Relaxed structures: Immm CsO(011) on P-4m2 InGaAs2(112) [zincblende (110)]

7 cells of CsO(011) on 3 of InGaAs2(112), with [31-1] along [11-1]; the film is strained by +3.1% and −4.1% in the plane and +1.5% along its normal. The learned potential PET-MAD placed the film on the substrate, for up to three pairs of terminations. DFT then relaxed up to 6 Å on each side of the interface, with the rest of the substrate held and the rest of the film rigid, and the same atoms of each slab alone.

The interface (66 As, 56 Cs, 33 Ga, 33 In and 56 O atoms), relaxed in r2SCAN+rVV10:
244
Lattice="0 8.3214 0 -17.5165 0 0 0 0 56" pbc="T T F"
As -13.206 1.678 6.978
As -7.367 1.678 6.978
As -1.529 1.678 6.978
As -13.435 6.077 7.14
As -7.596 6.077 7.14
As -1.758 6.077 7.14
In -12.09 3.92 7.718
In -6.252 3.92 7.718
In -0.413 3.92 7.718
Ga -12.096 8.002 7.783
Ga -6.257 8.002 7.783
Ga -0.419 8.002 7.783
In -14.574 1.801 9.253
In -8.735 1.801 9.253
In -2.896 1.801 9.253
Ga -14.59 5.968 9.33
Ga -8.751 5.968 9.33
Ga -2.912 5.968 9.33
As -16.051 7.96 9.319
As -10.212 7.96 9.319
As -4.373 7.96 9.319
As -16.041 3.971 9.488
As -10.202 3.971 9.488
As -4.363 3.971 9.488
As -13.147 5.916 11.37
As -7.308 5.916 11.37
As -1.469 5.916 11.37
As -13.183 1.921 11.512
As -7.345 1.921 11.512
As -1.506 1.921 11.512
Ga -11.695 3.903 11.484
Ga -5.856 3.903 11.484
Ga -0.017 3.903 11.484
In -11.695 8.094 11.489
In -5.856 8.094 11.489
In -0.018 8.094 11.489
Ga -14.597 1.857 13.543
Ga -8.758 1.857 13.543
Ga -2.919 1.857 13.543
As -16.057 3.852 13.459
As -10.218 3.852 13.459
As -4.379 3.852 13.459
In -14.597 6.018 13.543
In -8.758 6.018 13.543
In -2.919 6.018 13.543
As -16.057 8.183 13.627
As -10.218 8.183 13.627
As -4.379 8.183 13.627
As -13.137 1.804 15.539
As -7.299 1.804 15.539
As -1.46 1.804 15.539
In -11.678 3.969 15.623
In -5.839 3.969 15.623
In 0 3.969 15.623
Ga -11.678 8.13 15.623
Ga -5.839 8.13 15.623
Ga 0 8.13 15.623
As -13.137 6.135 15.707
As -7.299 6.135 15.707
As -1.46 6.135 15.707
As -16.057 8.077 17.619
As -10.218 8.077 17.619
As -4.379 8.077 17.619
In -14.597 1.921 17.703
In -8.758 1.921 17.703
In -2.919 1.921 17.703
Ga -14.597 6.082 17.703
Ga -8.758 6.082 17.703
Ga -2.919 6.082 17.703
As -16.057 4.086 17.787
As -10.218 4.086 17.787
As -4.379 4.086 17.787
As -13.137 6.028 19.7
As -7.299 6.028 19.7
As -1.46 6.028 19.7
Ga -11.678 4.033 19.783
Ga -5.839 4.033 19.783
Ga 0 4.033 19.783
In -11.678 8.194 19.783
In -5.839 8.194 19.783
In 0 8.194 19.783
As -13.137 2.038 19.867
As -7.299 2.038 19.867
As -1.46 2.038 19.867
As -16.057 3.98 21.78
As -10.218 3.98 21.78
As -4.379 3.98 21.78
Ga -14.597 1.985 21.863
Ga -8.758 1.985 21.863
Ga -2.919 1.985 21.863
In -14.597 6.145 21.863
In -8.758 6.145 21.863
In -2.919 6.145 21.863
As -16.057 8.311 21.947
As -10.218 8.311 21.947
As -4.379 8.311 21.947
As -13.185 1.91 23.909
As -7.347 1.909 23.905
As -1.51 1.909 23.909
In -11.7 4.059 23.918
In -5.87 4.062 23.912
In -0.026 4.057 23.916
Ga -11.686 8.263 23.925
Ga -5.85 8.263 23.928
Ga -0.006 8.263 23.928
As -13.133 6.251 24.037
As -7.302 6.253 24.047
As -1.456 6.254 24.032
As -16.052 8.181 25.936
As -10.212 8.183 25.933
As -4.39 8.203 25.942
Ga -2.919 6.22 26.033
As -16.031 4.185 26.065
As -10.194 4.178 26.074
As -4.364 4.204 26.063
Ga -14.581 6.192 26.052
Ga -8.743 6.198 26.074
In -14.55 2.007 26.181
In -8.707 2.011 26.174
In -2.882 2.03 26.173
Ga -12.109 4.102 27.545
Ga -0.421 4.186 27.547
Ga -6.263 4.183 27.556
In -12.101 8.188 27.695
In -0.422 8.245 27.705
In -6.249 8.251 27.749
As -13.437 6.011 28.241
As -1.786 6.08 28.219
As -7.607 6.08 28.276
As -1.478 2.196 28.431
As -13.179 2.123 28.47
As -7.34 2.205 28.453
Cs -10.779 3.929 31.443
Cs -8.365 0.295 31.512
Cs -15.786 2.758 31.475
Cs -5.808 5.033 31.521
Cs -3.348 1.499 31.56
Cs -13.373 7.507 31.607
Cs -0.834 6.229 31.68
O -0.589 0.837 32.406
O -13.081 2.069 32.415
O -8.083 3.24 32.414
O -10.586 6.823 32.382
O -5.593 7.974 32.363
O -3.094 4.402 32.469
O -15.588 5.616 32.451
O -1.434 0.232 33.449
O -13.952 1.467 33.438
O -8.974 2.614 33.404
O -11.445 6.173 33.384
O -6.461 7.327 33.358
O -3.959 3.772 33.478
O -16.421 4.976 33.48
Cs -11.155 0.782 34.09
Cs -6.186 1.928 34.08
Cs -1.136 3.117 34.101
Cs -13.628 4.342 34.099
Cs -8.669 5.522 34.081
Cs -3.694 6.706 34.103
Cs -16.162 7.924 34.113
Cs -1.545 0.291 36.586
Cs -14.057 1.48 36.586
Cs -9.052 2.668 36.586
Cs -4.047 3.857 36.586
Cs -16.559 5.046 36.586
Cs -11.554 6.235 36.586
Cs -6.55 7.423 36.586
O -11.306 0.775 37.253
O -6.302 1.964 37.253
O -1.297 3.153 37.253
O -13.809 4.342 37.253
O -8.804 5.53 37.253
O -3.799 6.719 37.253
O -16.311 7.908 37.253
O -12.116 0.199 38.383
O -7.112 1.387 38.383
O -2.107 2.576 38.383
O -14.619 3.765 38.383
O -9.614 4.954 38.383
O -4.609 6.143 38.383
O -17.121 7.331 38.383
Cs -4.359 0.69 39.051
Cs -16.871 1.879 39.051
Cs -11.866 3.068 39.051
Cs -6.862 4.257 39.051
Cs -1.857 5.445 39.051
Cs -14.369 6.634 39.051
Cs -9.364 7.823 39.051
Cs -12.213 0.165 41.515
Cs -7.209 1.354 41.515
Cs -2.204 2.543 41.515
Cs -14.716 3.732 41.515
Cs -9.711 4.92 41.515
Cs -4.706 6.109 41.515
Cs -17.218 7.298 41.515
O -4.458 0.65 42.182
O -16.97 1.839 42.182
O -11.965 3.027 42.182
O -6.961 4.216 42.182
O -1.956 5.405 42.182
O -14.468 6.594 42.182
O -9.463 7.782 42.182
O -5.268 0.073 43.312
O -0.264 1.262 43.312
O -12.775 2.451 43.312
O -7.771 3.639 43.312
O -2.766 4.828 43.312
O -15.278 6.017 43.312
O -10.273 7.206 43.312
Cs -15.028 0.565 43.98
Cs -10.023 1.754 43.98
Cs -5.018 2.942 43.98
Cs -0.013 4.131 43.98
Cs -12.525 5.32 43.98
Cs -7.521 6.509 43.98
Cs -2.516 7.697 43.98
Cs -5.39 0.069 46.466
Cs -0.385 1.258 46.466
Cs -12.897 2.447 46.466
Cs -7.892 3.635 46.466
Cs -2.888 4.824 46.466
Cs -15.4 6.013 46.466
Cs -10.395 7.202 46.466
O -15.124 0.588 47.144
O -10.119 1.777 47.144
O -5.115 2.966 47.144
O -0.11 4.155 47.144
O -12.622 5.343 47.144
O -7.617 6.532 47.144
O -2.612 7.721 47.144
O -10.974 1.163 48.218
O -5.969 2.351 48.218
O -0.965 3.54 48.218
O -13.476 4.729 48.218
O -8.472 5.918 48.218
O -3.467 7.106 48.218
O -15.979 8.295 48.218
Cs -8.248 0.472 48.989
Cs -3.244 1.661 48.989
Cs -15.755 2.85 48.989
Cs -10.751 4.039 48.989
Cs -5.746 5.228 48.989
Cs -0.741 6.416 48.989
Cs -13.253 7.605 48.989

The strained slab of Immm CsO(011) alone (56 Cs and 56 O atoms), relaxed in r2SCAN+rVV10:
112
Lattice="0 8.3214 0 -17.5165 0 0 0 0 30.72" pbc="T T F"
Cs -8.302 0.364 6.68
Cs -3.296 1.552 6.686
Cs -15.81 2.741 6.685
Cs -10.806 3.933 6.68
Cs -5.798 5.121 6.681
Cs -0.794 6.309 6.685
Cs -13.307 7.498 6.684
O -0.546 0.891 7.441
O -13.059 2.079 7.438
O -8.055 3.268 7.433
O -3.049 4.458 7.439
O -15.561 5.645 7.439
O -10.555 6.835 7.437
O -5.55 8.025 7.438
O -1.428 0.246 8.462
O -13.94 1.435 8.459
O -8.938 2.623 8.453
O -3.932 3.813 8.458
O -16.442 5.001 8.46
O -11.437 6.191 8.458
O -6.434 7.379 8.457
Cs -11.157 0.783 9.192
Cs -6.158 1.973 9.19
Cs -1.151 3.161 9.194
Cs -13.66 4.348 9.193
Cs -8.656 5.536 9.191
Cs -3.653 6.726 9.195
Cs -16.162 7.914 9.195
Cs -1.542 0.311 11.668
Cs -14.054 1.5 11.668
Cs -9.049 2.688 11.668
Cs -4.045 3.877 11.668
Cs -16.556 5.066 11.668
Cs -11.552 6.255 11.668
Cs -6.547 7.443 11.668
O -11.304 0.795 12.335
O -6.299 1.984 12.335
O -1.294 3.173 12.335
O -13.806 4.361 12.335
O -8.801 5.55 12.335
O -3.797 6.739 12.335
O -16.308 7.928 12.335
O -12.114 0.218 13.465
O -7.109 1.407 13.465
O -2.104 2.596 13.465
O -14.616 3.785 13.465
O -9.611 4.974 13.465
O -4.607 6.162 13.465
O -17.119 7.351 13.465
Cs -4.356 0.71 14.134
Cs -16.868 1.899 14.134
Cs -11.864 3.088 14.134
Cs -6.859 4.276 14.134
Cs -1.854 5.465 14.134
Cs -14.366 6.654 14.134
Cs -9.361 7.843 14.134
Cs -12.211 0.185 16.597
Cs -7.206 1.374 16.597
Cs -2.201 2.563 16.597
Cs -14.713 3.752 16.597
Cs -9.708 4.94 16.597
Cs -4.704 6.129 16.597
Cs -17.215 7.318 16.597
O -4.456 0.67 17.264
O -16.967 1.858 17.264
O -11.963 3.047 17.264
O -6.958 4.236 17.264
O -1.953 5.425 17.264
O -14.465 6.614 17.264
O -9.46 7.802 17.264
O -5.266 0.093 18.394
O -0.261 1.282 18.394
O -12.773 2.47 18.394
O -7.768 3.659 18.394
O -2.763 4.848 18.394
O -15.275 6.037 18.394
O -10.27 7.226 18.394
Cs -15.025 0.585 19.062
Cs -10.02 1.773 19.062
Cs -5.016 2.962 19.062
Cs -0.011 4.151 19.062
Cs -12.523 5.34 19.062
Cs -7.518 6.529 19.062
Cs -2.513 7.717 19.062
Cs -5.388 0.089 21.548
Cs -0.383 1.278 21.548
Cs -12.894 2.466 21.548
Cs -7.89 3.655 21.548
Cs -2.885 4.844 21.548
Cs -15.397 6.033 21.548
Cs -10.392 7.221 21.548
O -15.121 0.608 22.227
O -10.117 1.797 22.227
O -5.112 2.986 22.227
O -0.107 4.174 22.227
O -12.619 5.363 22.227
O -7.614 6.552 22.227
O -2.61 7.741 22.227
O -10.971 1.182 23.301
O -5.967 2.371 23.301
O -0.962 3.56 23.301
O -13.474 4.749 23.301
O -8.469 5.938 23.301
O -3.464 7.126 23.301
O -15.976 8.315 23.301
Cs -8.245 0.492 24.071
Cs -3.241 1.681 24.071
Cs -15.753 2.87 24.071
Cs -10.748 4.059 24.071
Cs -5.743 5.247 24.071
Cs -0.738 6.436 24.071
Cs -13.25 7.625 24.071
